Relaxed surfaces of Sc6Cu2O (P21/c)

Miller indices refer to the conventional cell with roughly a = 6.1 Å, b = 6.3 Å, c = 10.6 Å, beta = 124.4°. A slab's termination, or an adsorbate's site, needn't be the most stable one. Unless it was free, the lattice is the bulk crystal's, which may come from another functional.

A (21-1) slab (16 Cu, 8 O and 48 Sc atoms), relaxed in r2SCAN with the first 31 atoms held:
72
Lattice="10.7281 0 0 -3.4895 11.7589 0 0 0 24.8799" pbc="T T F"
Sc 7.843 7.372 10.564
Sc 4.781 0.729 10.994
Cu 3.791 4.393 10.967
Sc 9.361 1.423 11.072
Sc 3.264 7.088 11.175
Cu 1.744 9.907 11.185
Sc 9.086 4.537 11.477
O 0.045 3.061 11.603
Sc 0.113 7.617 11.637
O -1.699 8.941 11.603
Sc 7.216 10.265 11.568
Sc 1.732 1.586 11.728
Cu 5.585 7.975 12.02
Sc 4.065 10.794 12.031
Sc 1.457 4.7 12.133
Cu 7.027 1.73 12.238
Sc 6.038 5.394 12.211
Sc -0.514 10.509 12.642
Sc 4.246 3.024 13.159
Cu 0.195 0.045 13.563
Sc -2.306 8.139 13.59
Sc 2.275 8.833 13.668
Sc -0.333 2.739 13.77
Cu 8.876 5.558 13.781
Sc 5.489 0.188 14.073
Sc 7.245 3.268 14.233
O 5.432 4.592 14.198
Sc 3.619 5.916 14.164
O 3.687 10.472 14.198
Sc 5.374 8.996 14.324
Cu 1.988 3.626 14.616
Sc -0.691 7.873 7.599
Sc 0.61 11.601 8.071
Sc 8.516 5.042 8.388
Cu 7.52 8.641 8.421
Sc 7.003 11.49 8.503
Sc 2.225 5.786 8.556
Cu 8.818 2.352 8.749
Sc 1.949 8.879 8.909
Sc 7.115 0.187 8.99
O 5.302 1.409 9.016
Sc 3.617 2.872 8.971
Sc 5.308 5.958 9.112
O 3.64 7.398 9.05
Sc 0.465 3.278 9.342
Cu 1.996 0.679 9.423
Sc 5.09 9 9.53
Cu -0.119 6.157 9.557
Sc -1.091 9.831 9.704
Sc 6.555 3.076 9.977
Sc 0.448 6.508 14.53
Sc 8.586 0.389 14.721
Sc 2.488 1.104 14.789
Cu -0.057 9.256 14.986
Sc 6.657 6.174 15.164
Sc -2.767 10.41 15.785
Cu 5.56 1.255 16.229
Sc 4.888 3.757 16.197
Sc -1.269 4.51 16.217
Cu 3.727 7.404 16.173
Sc 3.324 10.35 16.456
O 1.841 0.235 16.607
O 0.119 6.203 16.709
Sc -1.627 7.518 16.689
Sc 0.206 1.549 16.789
Sc 1.775 4.898 16.763
Sc 0.212 11.072 16.896
Cu 5.731 11.087 17.006
Sc 1.411 7.996 17.063
Sc 7.683 2.082 17.315
Cu 7.197 5.053 17.341
Sc 5.827 8.271 17.375

A (21-2) slab (16 Cu, 8 O and 48 Sc atoms), relaxed in r2SCAN with the first 31 atoms held:
72
Lattice="8.7468 0 0 0.0555 13.8082 0 0 0 25.736" pbc="T T F"
Sc 0.551 7.745 10.912
Sc 3.962 7.743 10.937
Sc 2.202 2.25 10.971
Sc 4.896 0.476 11.089
Sc 8.308 0.497 11.103
Cu 2.253 9.71 11.271
O 0.055 2.631 11.508
Cu 6.66 9.359 11.745
Sc 0.55 4.764 11.912
Sc 3.961 4.785 11.927
Sc 6.656 3.011 12.044
Sc 4.951 11.326 12.078
Sc 8.362 11.325 12.104
Sc 6.603 6.555 12.232
Cu 2.259 0.131 12.873
O 4.457 6.74 12.863
Cu 6.654 13.35 12.854
Sc 2.31 6.926 13.495
Sc 0.551 2.156 13.623
Sc 3.962 2.154 13.649
Sc 2.257 10.469 13.683
Sc 4.952 8.696 13.8
Sc 8.363 8.717 13.815
Cu 2.253 4.121 13.982
O 0.111 10.85 14.219
Cu 6.66 3.771 14.456
Sc 0.605 12.983 14.624
Sc 4.017 13.004 14.638
Sc 4.951 5.738 14.79
Sc 8.362 5.736 14.815
Sc 6.711 11.231 14.756
Cu 2.216 11.526 7.722
Sc 2.239 4.08 8.041
Sc 0.421 13.539 8.121
Sc 2.161 7.863 8.235
Sc 4.172 13.402 8.174
Sc 8.475 6.017 8.488
Sc 4.805 5.922 8.565
Cu 2.305 1.336 8.766
O 0.072 8.163 8.835
Cu 6.641 0.885 9.093
Sc 4.911 2.912 9.218
Sc 0.562 10.303 9.222
Sc 3.91 10.358 9.243
Sc 8.353 2.962 9.304
Sc 6.659 8.463 9.352
Sc 6.607 12.089 9.584
Cu 6.679 5.132 10.122
Cu 2.259 5.694 10.068
O 4.452 12.321 10.157
Sc 2.313 12.632 10.666
Sc 6.599 0.839 15.08
O 4.454 1.165 15.566
Cu 2.265 8.384 15.584
Cu 6.694 7.749 15.656
Sc 2.302 1.421 16.119
Sc 2.232 4.947 16.39
Sc 0.588 10.55 16.422
Sc 4.998 3.13 16.489
Sc 8.344 3.158 16.502
Sc 3.919 10.599 16.623
Cu 2.26 12.636 16.651
O 0.117 5.29 16.896
Cu 6.637 12.247 16.916
Sc 0.454 7.478 17.171
Sc 4.101 7.573 17.189
Sc 6.791 5.617 17.453
Sc 4.688 0.093 17.551
Sc 8.616 13.734 17.626
Sc 6.633 9.468 17.675
Cu 6.701 1.892 17.983
O 4.698 9.281 17.96

A (011) slab (12 Cu, 6 O and 36 Sc atoms), relaxed in r2SCAN with the first 22 atoms held:
54
Lattice="6.0272 0 0 -0.0805 10.7278 0 0 0 30.0934" pbc="T T F"
Sc 4.674 7.788 11.691
O 0 3.597 12.514
O 2.973 8.961 12.514
Sc 1.273 10.134 13.338
Cu 2.897 1.675 13.559
Sc 4.727 4.999 13.656
Sc 2.344 7.143 13.672
Sc 5.398 1.905 13.849
Sc 1.701 3.988 13.893
Cu 5.87 7.342 13.985
Sc 4.273 9.577 14.215
Sc 1.754 1.214 15.879
Cu 0.157 3.448 16.109
Sc 4.327 6.803 16.2
Sc 0.629 8.886 16.244
Sc 3.683 3.647 16.421
Sc 1.3 5.791 16.437
Cu 3.13 9.115 16.535
Sc 4.754 0.657 16.756
O 3.054 1.83 17.579
O 0 7.194 17.579
Sc 1.353 3.003 18.402
O 0.125 0.08 7.818
Sc 1.222 6.513 8.182
Sc 5.058 1.518 8.597
Sc 1.888 0.217 8.734
Sc 2.325 3.617 8.734
Sc 5.387 9.133 8.712
Cu 2.895 8.524 8.792
Cu 5.807 4.001 8.979
Sc 4.22 6.053 9.105
Sc 1.605 8.319 10.865
Sc 0.614 5.284 11.146
Cu 0.102 10.574 11.064
Sc 4.303 3.175 11.162
Sc 3.698 0.026 11.299
Sc 1.284 2.177 11.328
Cu 3.131 5.493 11.482
Cu 2.859 5.252 18.632
Sc 2.382 0.047 18.803
Sc 4.735 8.588 18.78
Sc 5.399 5.5 18.925
Sc 1.734 7.599 18.93
Cu 5.889 0.199 19.128
Sc 4.416 2.483 19.191
Cu 0.1 6.894 20.998
Sc 1.692 4.781 21.093
Cu 3.028 2.157 21.167
Sc 4.072 10.552 21.317
Sc 0.586 1.663 21.365
Sc 0.912 9.282 21.417
Sc 3.602 7.225 21.504
Sc 4.606 4.223 21.887
O 3.173 5.466 22.283

A (12-3) slab (20 Cu, 10 O and 60 Sc atoms), relaxed in r2SCAN with the first 30 atoms held:
90
Lattice="10.7281 0 0 -3.5062 13.0996 0 0 0 26.31" pbc="T T F"
Sc 8.961 5.703 11.096
Cu 7.375 11.399 11.097
Sc 1.231 6.8 11.193
Sc 5.81 6.234 11.558
Sc 7.571 0.049 11.724
Sc -0.058 0.72 11.796
Cu 5.237 1.246 11.87
O 0.09 11.117 12.11
Cu -1.55 7.888 12.351
Sc 3.745 8.413 12.424
Sc 6.844 9.085 12.496
Sc 8.605 2.9 12.662
Sc 2.456 2.334 13.027
Sc 5.455 3.43 13.124
Cu 3.534 10.834 13.124
Sc 0.697 9.257 13.174
O 8.983 0.796 13.275
Cu 0.198 3.858 13.427
Sc 3.036 5.436 13.376
Sc -1.722 11.262 13.426
Sc 1.276 12.359 13.524
Sc 5.855 11.792 13.888
Sc 7.616 5.607 14.054
Sc -0.012 6.279 14.126
Cu 5.282 6.804 14.2
O 3.642 3.575 14.44
Cu 2.002 0.347 14.681
Sc 7.296 0.872 14.754
Sc -0.333 1.544 14.827
Sc -2.078 8.459 14.992
Sc 0.205 10.223 7.776
O 0.056 0.089 7.895
Sc 3.166 10.938 7.948
Cu 5.588 10.007 8
Sc 5.242 4.883 8.19
Sc 9.531 4.299 8.381
Sc 1.811 5.393 8.499
Sc -2.754 11.416 8.486
Sc 1.222 1.428 8.725
Sc -0.654 7.295 8.724
Cu -0.028 12.491 8.717
Sc 8.987 0.132 8.753
O 5.332 2.937 8.818
Sc 5.634 0.819 9.032
Cu 7.435 5.828 9.02
Sc 4.02 7.692 9.294
Sc 7.101 8.308 9.442
Cu 1.625 8.77 9.43
O 0.038 5.544 9.82
Cu 9.242 2.314 10.095
Sc 3.706 2.925 10.143
Sc 6.876 3.381 10.207
Sc 5.038 10.488 10.406
Sc -1.064 9.869 10.641
Cu 3.456 5.378 10.738
Sc 1.866 11.013 10.727
Sc 0.662 3.705 10.845
O 5.428 8.346 10.95
Sc -0.551 13.022 11.076
Cu 7.083 3.313 15.394
Sc 2.52 7.851 15.366
Sc 5.477 9.02 15.407
Sc 4.266 1.679 15.477
O 9.028 6.345 15.608
Sc 3.063 10.963 15.697
Sc 1.844 3.691 15.815
Cu 0.284 9.321 15.813
Sc 4.783 4.851 15.882
Sc 9.423 4.214 16.108
Sc 7.587 11.331 16.332
Sc 0.044 11.791 16.424
Cu 5.203 12.39 16.472
O 3.7 9.12 16.72
Sc 7.365 6.365 17.117
Cu 2.111 5.899 17.161
Sc -0.292 7.003 17.254
Sc 1.63 0.803 17.536
Cu 7.024 8.852 17.496
O -1.613 11.77 17.724
Sc 6.047 0.092 17.765
Sc 9.025 1.468 17.763
Sc 4.377 7.378 17.832
Cu 3.996 1.893 17.936
Sc 6.448 3.222 17.914
Sc 1.928 9.303 18.04
Sc 4.932 10.379 18.159
Sc -1.524 9.813 18.338
Cu 8.765 4.457 18.535
Sc 0.484 3.763 18.618
Sc 3.517 4.256 18.686

A (12-1) slab (16 Cu, 8 O and 48 Sc atoms), relaxed in r2SCAN with the first 31 atoms held:
72
Lattice="8.7468 0 0 0.111 13.5603 0 0 0 25.7738" pbc="T T F"
Sc 4.951 9.812 10.973
Sc 8.362 9.826 10.994
Sc 6.548 0.729 11.198
Sc 4.896 3.382 11.168
Sc 8.308 3.408 11.167
Cu 2.253 8.034 11.296
O 4.401 1.256 11.591
Cu 6.66 8.038 11.886
Sc 2.255 1.783 11.985
Sc 0.605 12.665 12.016
Sc 4.017 12.69 12.015
Sc 0.551 6.246 12.188
Sc 3.962 6.26 12.21
Cu 2.259 4.176 12.802
Sc 2.257 10.088 12.771
O 0.111 10.715 12.972
Cu 6.599 3.693 13.141
Sc 6.711 11.341 13.172
Sc 4.896 1.609 13.734
Sc 8.307 1.623 13.755
Sc 4.952 8.74 13.929
Sc 8.363 8.765 13.928
Sc 6.603 6.086 13.959
Cu 2.309 13.392 14.057
O 4.457 6.613 14.352
Cu 6.716 13.395 14.647
Sc 2.31 7.14 14.746
Sc 0.55 4.462 14.777
Sc 3.961 4.487 14.776
Sc 0.606 11.604 14.949
Sc 4.018 11.618 14.97
Sc 6.533 0.79 7.727
O 8.427 13.556 7.778
Cu 6.54 6.342 7.855
Sc 4.744 4.168 8.125
Sc 8.52 4.293 8.229
Cu 2.288 2.958 8.478
Sc 6.546 8.943 8.505
Sc 8.393 11.725 8.508
Sc 4.857 11.659 8.554
O 4.437 9.487 8.85
Sc 0.605 1.049 9.177
Cu 6.639 2.793 9.233
Sc 0.554 7.284 9.233
Sc 3.929 7.324 9.196
Sc 2.33 9.927 9.339
Sc 3.888 1.002 9.396
Cu 2.323 12.401 9.993
Sc 2.22 4.709 10.181
O 0.09 5.348 10.204
Sc 6.64 5.965 10.293
Cu 6.619 11.856 10.444
Cu 2.356 9.564 15.485
Sc 2.214 1.898 15.641
O 0.024 2.527 15.744
Sc 6.649 3.228 15.804
Cu 6.668 8.973 15.992
Sc 5.005 6.799 16.561
Sc 8.265 6.751 16.625
Sc 6.635 11.482 16.596
Sc 4.933 0.536 16.748
Sc 8.285 0.604 16.716
Cu 2.236 5.068 16.698
O 4.525 11.916 17.09
Sc 0.541 9.647 17.313
Sc 4.103 9.739 17.37
Sc 2.41 12.448 17.44
Sc 0.384 3.565 17.731
Cu 6.606 4.858 17.681
Sc 4.09 3.642 17.81
Cu 2.31 1.482 18.079
Sc 2.293 7.159 18.079

A (21-2) slab (16 Cu, 8 O and 48 Sc atoms), relaxed in r2SCAN with the first 29 atoms held:
72
Lattice="8.7468 0 0 0.0555 13.8082 0 0 0 25.1231" pbc="T T F"
Sc 2.31 12.515 10.801
Sc 0.551 7.745 10.93
Sc 2.202 2.25 10.99
Sc 3.962 7.743 10.956
Sc 4.896 0.476 11.107
Sc 8.308 0.497 11.121
Cu 2.253 9.71 11.289
O 0.055 2.631 11.526
Cu 6.66 9.359 11.763
Sc 0.55 4.764 11.931
Sc 3.961 4.785 11.945
Sc 6.656 3.011 12.062
Sc 4.951 11.326 12.096
Sc 8.362 11.325 12.122
Sc 6.603 6.555 12.251
Cu 2.259 0.131 12.891
O 4.457 6.74 12.882
Cu 6.654 13.35 12.873
Sc 2.31 6.926 13.513
Sc 0.551 2.156 13.641
Sc 3.962 2.154 13.667
Sc 2.257 10.469 13.701
Sc 4.952 8.696 13.818
Sc 8.363 8.717 13.833
Cu 2.253 4.121 14
O 0.111 10.85 14.237
Cu 6.66 3.771 14.474
Sc 0.605 12.983 14.642
Sc 4.017 13.004 14.656
Cu 6.251 10.813 7.653
O 4.216 4.183 7.782
Cu 2.217 11.525 7.766
Sc 2.283 3.977 8.08
Sc 4.241 13.303 8.242
Sc 0.325 13.479 8.153
Sc 2.136 7.871 8.304
Sc 4.81 5.897 8.546
Sc 8.464 5.995 8.573
Cu 2.256 1.18 8.853
O 0.05 8.165 8.857
Cu 6.657 0.842 9.118
Sc 4.996 2.878 9.13
Sc 0.485 10.309 9.19
Sc 3.98 10.331 9.235
Sc 8.326 2.924 9.323
Sc 6.67 8.545 9.322
Sc 6.629 12.066 9.71
Cu 2.22 5.726 10.076
Cu 6.646 5.097 10.157
O 4.446 12.309 10.21
Sc 6.699 11.179 14.683
Sc 4.927 5.7 14.787
Sc 8.371 5.726 14.762
Sc 6.602 0.817 15.073
O 4.484 1.159 15.624
Cu 6.655 7.774 15.62
Cu 2.24 8.388 15.597
Sc 2.296 1.438 16.169
Sc 2.227 4.918 16.418
Sc 0.55 10.52 16.424
Sc 5.025 3.112 16.536
Sc 8.264 3.18 16.549
Sc 3.996 10.565 16.509
Cu 2.267 12.605 16.655
O 0.085 5.293 16.876
Cu 6.578 12.159 16.885
Sc 0.459 7.452 17.198
Sc 4.063 7.547 17.175
Sc 6.733 5.738 17.414
Sc 4.687 0.017 17.535
Sc 6.66 9.397 17.643
Sc 8.543 13.663 17.57

A (111) slab (16 Cu, 8 O and 48 Sc atoms), relaxed in r2SCAN:
72
Lattice="8.6552 0 0 -0.3171 12.2617 0 0 0 26.6371" pbc="T T F"
Sc -0.047 5.784 7.616
Sc -0.059 11.91 7.614
Sc 4.29 1.012 7.727
Sc 4.184 7.121 7.71
Sc 6.487 9.091 8.345
Sc 6.644 2.81 8.596
O 4.44 2.958 8.686
O 4.343 9.102 8.667
Sc 2.309 3.648 8.772
Cu 6.773 0.248 8.871
Cu 2.146 6.3 8.854
Cu 6.535 6.466 8.893
Sc 2.165 9.561 8.9
Cu 2.107 12.242 8.995
Sc 4.828 4.896 9.885
Sc 4.634 11.051 9.853
Sc 0.474 1.508 10.018
Sc -0.014 7.653 10.028
Sc 8.062 10.738 10.441
Sc 8.31 4.551 10.513
Sc 4.232 1.924 10.588
Sc 4.432 8.061 10.569
Sc 2.228 5.969 11.386
Cu 2.274 3.345 11.57
Sc 2.048 11.82 11.631
Cu 6.46 3.282 11.718
Cu 2.363 9.257 11.661
O 0.225 0.183 11.81
O 0.078 6.324 11.822
Sc 6.719 0.688 11.931
Cu 6.546 9.23 11.872
Sc 6.557 6.55 12.214
Sc 0.747 1.937 13.041
Sc 4.351 4.41 13
Sc 0.49 8.166 12.977
Sc 4.584 10.558 13.013
Sc 0.199 5.091 13.637
Sc 3.803 7.564 13.596
Sc 8.305 11.205 13.624
Sc 4.061 1.335 13.66
Sc 6.649 2.951 14.423
Sc 6.487 8.813 14.706
Cu 6.66 0.27 14.765
O 4.473 3.177 14.815
O 4.326 9.318 14.827
Cu 6.746 6.218 14.919
Cu 2.188 0.244 14.976
Sc 2.186 9.942 15.006
Cu 2.277 6.155 15.067
Sc 2.323 3.532 15.252
Sc 0.319 7.577 16.049
Sc 0.119 1.44 16.068
Sc 4.896 4.949 16.124
Sc 4.827 11.024 16.197
Sc 4.564 1.848 16.609
Sc 4.076 7.993 16.619
Sc 8.378 4.604 16.752
Sc 8.255 10.711 16.785
Cu 2.126 9.52 17.642
Cu 6.671 3.035 17.745
Sc 2.069 12.202 17.737
Cu 2.405 3.201 17.783
Cu 6.433 9.253 17.766
Sc 2.242 5.853 17.865
O 0.208 0.399 17.971
O 0.111 6.542 17.951
Sc 6.562 6.691 18.041
Sc 6.719 0.409 18.292
Sc 0.367 2.38 18.927
Sc 0.26 8.489 18.91
Sc 4.598 3.717 19.021
Sc 4.293 9.852 19.024

A (11-4) slab (20 Cu, 10 O and 60 Sc atoms), relaxed in r2SCAN with the first 31 atoms held:
90
Lattice="8.6552 0 0 -3.9922 15.6973 0 0 0 26.5414" pbc="T T F"
Cu 6.39 6.558 11.199
Sc 2.302 3.627 11.304
Sc 4.147 14.81 11.447
Sc 4.906 11.696 11.451
O 4.458 3.592 11.861
Sc 0.777 8.071 12.274
Sc 0.018 11.185 12.27
Sc 6.614 3.556 12.418
Cu 2.526 0.626 12.523
Cu 6.663 0.807 12.607
Sc 4.243 5.654 12.666
Sc 4.2 8.883 12.736
Sc -1.79 13.736 12.824
O 0.363 13.237 13.066
Sc 2.517 12.737 13.308
Sc 0.519 1.893 13.395
Sc 0.476 5.122 13.465
Cu -1.944 9.969 13.525
Cu 2.193 10.149 13.609
Sc 6.76 7.219 13.714
Sc 3.942 2.705 13.857
Sc 0.709 15.288 13.861
O 0.261 7.184 14.271
Sc 5.235 11.663 14.685
Sc 4.476 14.777 14.681
Sc 2.417 7.148 14.828
Cu 6.984 4.218 14.933
Cu 2.466 4.399 15.017
Sc 0.046 9.246 15.077
Sc 0.003 12.475 15.147
Sc 6.66 1.631 15.234
Sc 0.65 0.709 7.551
Sc 2.366 12.435 7.624
Sc -0.258 3.857 7.661
Sc -0.416 14.262 7.826
Sc 4.005 1.921 7.855
Cu 2.213 9.691 7.994
Sc 6.516 6.399 8.099
Cu -1.799 8.938 8.23
O 0.025 5.873 8.267
Sc 2.335 5.432 8.478
Sc 4.815 10.441 8.552
Sc 4.997 13.624 8.709
Cu 6.424 2.683 8.793
Cu 1.878 2.886 8.844
Sc 2.483 15.651 8.826
Sc -0.256 11.174 8.916
Sc 0.502 7.939 9.037
O 4.655 15.675 9.499
Sc 4.18 7.619 9.811
Sc 4.974 4.483 9.86
Sc 2.168 0.019 10.024
Cu 2.801 12.754 10.146
Cu -1.713 12.876 10.235
Sc -0.258 1.993 10.293
Sc -0.251 5.246 10.373
Sc 2.374 10.185 10.49
O 4.518 9.671 10.65
Sc -1.948 9.166 10.837
Sc 0.714 13.963 10.923
Sc 4.706 1.534 11.011
Cu 2.244 6.36 11.045
O 0.192 1.103 15.464
Sc 2.353 0.6 15.694
Sc 4.969 5.543 15.749
Sc 4.973 8.785 15.835
Cu 2.441 13.599 15.911
Cu -2.06 13.707 15.979
Sc 2.549 10.77 16.103
Sc 0.512 3.158 16.334
Sc -0.238 6.317 16.262
O 4.731 10.805 16.637
Sc 4.269 2.868 17.088
Cu 2.832 7.891 17.279
Sc -1.749 10.789 17.276
Sc 1.079 15.359 17.318
Cu -1.72 8.071 17.353
Sc 4.434 12.857 17.396
Sc 8.499 0.352 17.559
Sc 2.378 5.313 17.618
Cu 6.602 1.97 17.842
O 4.702 4.93 17.853
Cu 2.318 1.367 18.109
Sc 6.885 4.496 18.063
Sc 0.712 8.845 18.268
Sc 1.155 12.3 18.296
Sc 4.94 6.94 18.477
Sc -1.554 14.185 18.48
Sc 4.072 10.071 18.584
O 0.401 14.056 18.734

A (21-4) slab (20 Cu, 10 O and 60 Sc atoms), relaxed in r2SCAN with the first 30 atoms held:
90
Lattice="10.6679 0 0 3.4508 13.3702 0 0 0 26.1866" pbc="T T F"
Sc 6.474 1.558 11.124
Sc 3.929 3.431 11.41
Sc 7.418 8.816 11.501
Sc 4.855 6.852 11.606
Sc 12.752 8.439 11.65
Cu 3.438 0.661 11.849
O 8.785 10.484 12.042
Cu 10.68 6.937 12.234
Sc 4.818 12.529 12.433
Sc 9.263 0.747 12.478
Sc 10.152 12.153 12.583
Sc 10.189 4.167 12.673
Sc 7.645 6.04 12.96
Sc 2.311 5.687 13.1
Cu 5.346 4.537 13.189
O 3.451 7.598 13.19
Cu 12.223 10.66 13.19
Sc 4.59 9.51 13.279
Sc 9.924 9.157 13.419
Sc 7.38 11.03 13.706
Sc 7.418 3.044 13.796
Sc 4.855 1.08 13.901
Sc 2.084 2.668 13.946
Cu 6.889 8.259 14.145
O 8.785 4.712 14.338
Cu 10.68 1.165 14.53
Sc 4.818 6.757 14.729
Sc 12.714 8.345 14.774
Sc 10.152 6.381 14.879
Sc 13.64 11.765 14.969
Cu 9.885 9.529 7.833
Cu 7.222 4.778 7.868
O 5.679 8.79 7.898
Sc 12.166 10.98 7.948
Sc 9.335 12.336 8.034
Sc 6.654 2.251 8.097
Sc 9.743 4.011 8.365
Sc 4.2 4.225 8.362
Sc 7.167 9.966 8.416
Sc 6.109 6.981 8.61
Sc 11.849 7.559 8.624
Cu 1.494 2.429 8.664
O 10.676 5.819 8.811
Sc 4.049 9.193 9.042
Sc 3.891 1.237 9.236
Sc 9.363 0.838 9.314
Sc 4.852 12.575 9.298
Cu 3.465 6.427 9.567
O 5.292 2.879 9.772
Sc 9.178 6.6 10.041
Cu 10.777 12.704 10.031
Sc 1.372 4.918 10.138
Sc 10.148 9.922 10.302
Sc 6.722 4.515 10.354
Sc 7.667 11.85 10.709
Cu 8.883 3.058 10.754
Sc 13.028 11.454 10.82
Cu 5.363 10.367 10.913
O 3.468 13.358 10.909
Sc 1.143 1.871 11.022
Sc 7.681 0.298 15.274
O 3.446 1.816 15.437
Sc 5.763 13.317 15.353
Sc 4.546 3.707 15.531
Cu 1.565 4.866 15.5
Cu 8.719 12.117 15.596
Sc 9.933 3.373 15.698
Sc 7.308 5.222 16.013
Sc 10.876 10.679 16.028
Sc 8.392 8.673 16.257
Sc 5.505 10.269 16.27
Cu 6.839 2.497 16.397
O 12.295 12.33 16.625
Cu 3.464 8.731 16.819
Sc 4.783 0.952 17.032
Sc 2.167 2.589 17.149
Sc 10.263 0.612 17.166
Sc 3.019 6.078 17.212
Sc 11.238 8.027 17.626
O 6.904 9.414 17.562
Cu 8.818 6.256 17.687
Cu 5.46 12.807 17.732
Sc 5.946 7.572 17.761
Sc 13.335 10.932 18.025
Sc 7.873 11.196 18.002
Sc 10.956 4.949 18.173
Sc 8.305 3.112 18.308
Sc 10.928 12.974 18.306
Sc 5.21 4.022 18.417
Cu 10.404 10.389 18.488

A (11-1) slab (24 Cu, 12 O and 72 Sc atoms), relaxed in r2SCAN with the first 44 atoms held:
108
Lattice="8.7468 0 0 0.111 17.3101 0 0 0 27.8766" pbc="T T F"
Sc 6.603 8.15 11.776
Sc 6.659 16.805 11.776
Sc 2.202 3.667 11.927
Sc 2.257 12.322 11.927
Sc 0.55 6.35 12.033
Sc 3.961 6.374 12.04
Sc 0.605 15.005 12.033
Sc 4.017 15.029 12.04
O 0.055 4.197 12.317
O 4.457 8.524 12.317
O 0.111 12.852 12.317
O 4.512 17.179 12.317
Sc 4.896 2.02 12.594
Sc 8.308 2.044 12.601
Sc 4.952 10.675 12.594
Sc 8.363 10.699 12.601
Sc 6.656 4.726 12.707
Sc 6.711 13.382 12.707
Sc 2.255 0.243 12.858
Sc 2.31 8.898 12.858
Cu 2.253 6.388 14.199
Cu 2.309 15.043 14.199
Cu 2.259 2.251 14.396
Cu 2.315 10.906 14.396
Sc 0.551 4.409 14.474
Sc 3.962 4.415 14.499
Sc 4.951 8.175 14.46
Sc 8.362 8.182 14.485
Sc 0.606 13.064 14.474
Sc 4.018 13.07 14.499
Sc 5.007 16.83 14.46
Sc 8.418 16.837 14.485
Cu 6.599 1.685 14.563
Cu 6.654 10.34 14.563
Cu 6.66 6.203 14.76
Cu 6.716 14.858 14.76
Sc 6.603 3.692 16.101
Sc 6.659 12.347 16.101
Sc 2.257 7.864 16.252
Sc 2.313 16.519 16.252
Sc 0.55 1.891 16.358
Sc 3.961 1.916 16.365
Sc 0.605 10.546 16.358
Sc 4.017 10.571 16.365
Sc 6.587 12.535 7.584
Sc 2.215 16.887 7.643
Sc 2.157 8.149 7.669
Sc 0.61 10.806 7.722
Sc 3.933 10.835 7.728
Sc 0.51 2.212 7.832
Sc 3.869 2.33 7.775
O 0.075 8.697 8.046
O 4.496 12.97 8.016
O 0.006 0.03 8.053
O 4.205 4.378 8.132
Sc 4.898 6.366 8.222
Sc 8.358 6.518 8.305
Sc 6.69 9.21 8.31
Sc 4.933 15.098 8.295
Sc 8.449 15.142 8.255
Sc 6.627 0.352 8.491
Sc 2.353 13.38 8.474
Sc 2.214 4.803 8.635
Cu 2.197 2.208 9.845
Cu 2.285 10.869 9.835
Cu 2.336 15.38 10.025
Sc 4.962 3.955 10.093
Sc 8.26 3.997 10.139
Cu 2.251 6.835 10.096
Sc 4.014 8.87 10.15
Sc 0.492 0.216 10.202
Sc 3.924 0.262 10.168
Cu 6.592 6.194 10.187
Sc 0.524 8.914 10.191
Sc 4.943 12.621 10.168
Sc 8.373 12.622 10.151
Cu 6.699 14.821 10.194
Cu 6.657 10.647 10.41
Cu 6.63 1.926 10.451
O 4.474 4.074 16.637
O 0.134 8.363 16.631
O 4.473 12.7 16.634
O 0.221 17.05 16.623
Sc 4.893 6.225 16.871
Sc 8.399 6.213 16.878
Sc 6.652 0.149 17.029
Sc 6.714 8.844 16.989
Sc 4.991 14.889 17.015
Sc 2.29 4.419 17.119
Sc 2.344 13.13 17.053
Sc 8.428 14.896 17.057
Cu 2.194 2.091 18.389
Cu 2.372 10.476 18.398
Cu 2.446 6.522 18.522
Cu 6.88 10.782 18.53
Cu 7.003 13.246 18.628
Cu 2.595 15.201 18.602
Cu 6.523 1.91 18.7
Cu 6.642 6.309 18.716
Sc 0.462 0.082 18.782
Sc 4.023 0.217 18.847
Sc 4.77 3.809 18.807
Sc 0.479 8.563 18.8
Sc 4.642 12.263 18.823
Sc 8.425 3.686 18.888
Sc 4.222 8.641 18.884
Sc 0.361 11.924 19.241
Sc 6.626 15.545 19.56

A (010) slab (8 Cu, 4 O and 24 Sc atoms), relaxed in r2SCAN:
36
Lattice="6.0272 0 0 -0.0805 8.7465 0 0 0 26.9436" pbc="T T F"
Sc 5.363 0.19 7.734
Sc 4.992 4.186 7.812
Sc 2.456 2.226 8.676
O 3.066 4.304 8.805
Sc 3.246 6.536 8.864
Cu 5.753 6.57 8.946
Cu 5.872 2.232 9.172
Sc 1.207 4.751 10.071
Sc 1.189 8.346 10.176
Sc 4.282 0.441 10.585
Sc 4.166 3.972 10.672
Cu 2.766 6.551 11.598
Sc 0.587 2.161 11.8
O 6.004 0.012 11.949
Sc 5.3 6.598 11.952
Cu 3.094 2.151 12.222
Sc 1.611 8.266 13.236
Sc 1.654 4.848 13.257
Sc 4.708 0.475 13.687
Sc 4.665 3.893 13.707
Cu 0.04 6.524 14.722
Sc 2.327 2.224 14.991
O 2.95 4.385 14.995
Sc 3.56 6.534 15.143
Cu 5.819 2.178 15.346
Sc 1.113 8.345 16.272
Sc 1.228 4.814 16.358
Sc 4.243 3.973 16.767
Sc 4.261 0.378 16.872
Cu 2.818 6.605 17.772
Cu 2.78 2.196 17.998
Sc 0.273 2.162 18.08
O 0.012 8.677 18.139
Sc 5.429 6.599 18.268
Sc 1.938 8.559 19.131
Sc 2.309 4.564 19.209
